Relaxed point defects in IrPb2O6 (P42/mnm)

Each is one defect in a periodic cell, named by the atoms that it adds and removes. Nearby atoms may have rearranged, and its site needn't be the most stable one. Unless it was free, the lattice is the bulk crystal's, which may come from another functional.

One O vacancy (Ir8O47Pb16, net moment 8.7 μB), relaxed in r2SCAN:
71
Lattice="9.6957 0 0 0 9.6957 0 0 0 10.0536" pbc="T T T"
O 6.336 1.328 0
O 8.349 3.48 0
O 3.554 3.554 0
Ir 4.853 4.853 0
Ir 9.673 4.906 0
O 1.328 6.336 0
O 6.259 6.259 0
O 3.48 8.349 0
O 8.291 8.291 0
Ir 9.602 9.602 0
Ir 4.906 9.673 0
O 4.106 0.945 1.511
O 8.904 0.963 1.501
O 5.805 4.038 1.531
O 0.945 4.106 1.511
O 4.038 5.805 1.531
O 0.963 8.904 1.501
Pb 2.296 2.296 1.599
O 8.804 5.784 1.552
O 5.784 8.804 1.552
Pb 7.256 2.423 1.675
Pb 7.182 7.182 1.718
Pb 2.423 7.256 1.675
Pb 4.842 0.002 3.349
Pb 0.002 4.842 3.349
O 3.248 3.248 3.433
Pb 4.776 4.776 3.355
Pb 9.663 9.663 3.362
O 1.492 1.492 3.541
O 6.392 1.53 3.497
O 8.172 3.286 3.486
O 6.334 6.334 3.526
O 1.53 6.392 3.497
O 8.125 8.125 3.474
O 3.286 8.172 3.486
O 3.805 1.044 5.027
O 8.625 1.021 5.027
Ir 2.394 2.394 5.027
Ir 7.271 2.415 5.027
O 1.044 3.805 5.027
O 5.877 3.781 5.027
O 3.781 5.877 5.027
O 8.643 5.875 5.027
Ir 7.242 7.242 5.027
Ir 2.415 7.271 5.027
O 1.021 8.625 5.027
O 5.875 8.643 5.027
O 1.492 1.492 6.513
O 6.334 6.334 6.528
O 6.392 1.53 6.557
O 3.248 3.248 6.62
O 8.172 3.286 6.567
O 1.53 6.392 6.557
O 8.125 8.125 6.58
O 3.286 8.172 6.567
Pb 4.842 0.002 6.704
Pb 0.002 4.842 6.704
Pb 4.776 4.776 6.698
Pb 9.663 9.663 6.692
Pb 7.182 7.182 8.336
Pb 7.256 2.423 8.379
Pb 2.423 7.256 8.379
O 4.106 0.945 8.543
Pb 2.296 2.296 8.454
O 5.805 4.038 8.522
O 0.945 4.106 8.543
O 4.038 5.805 8.522
O 8.804 5.784 8.501
O 5.784 8.804 8.501
O 8.904 0.963 8.552
O 0.963 8.904 8.552
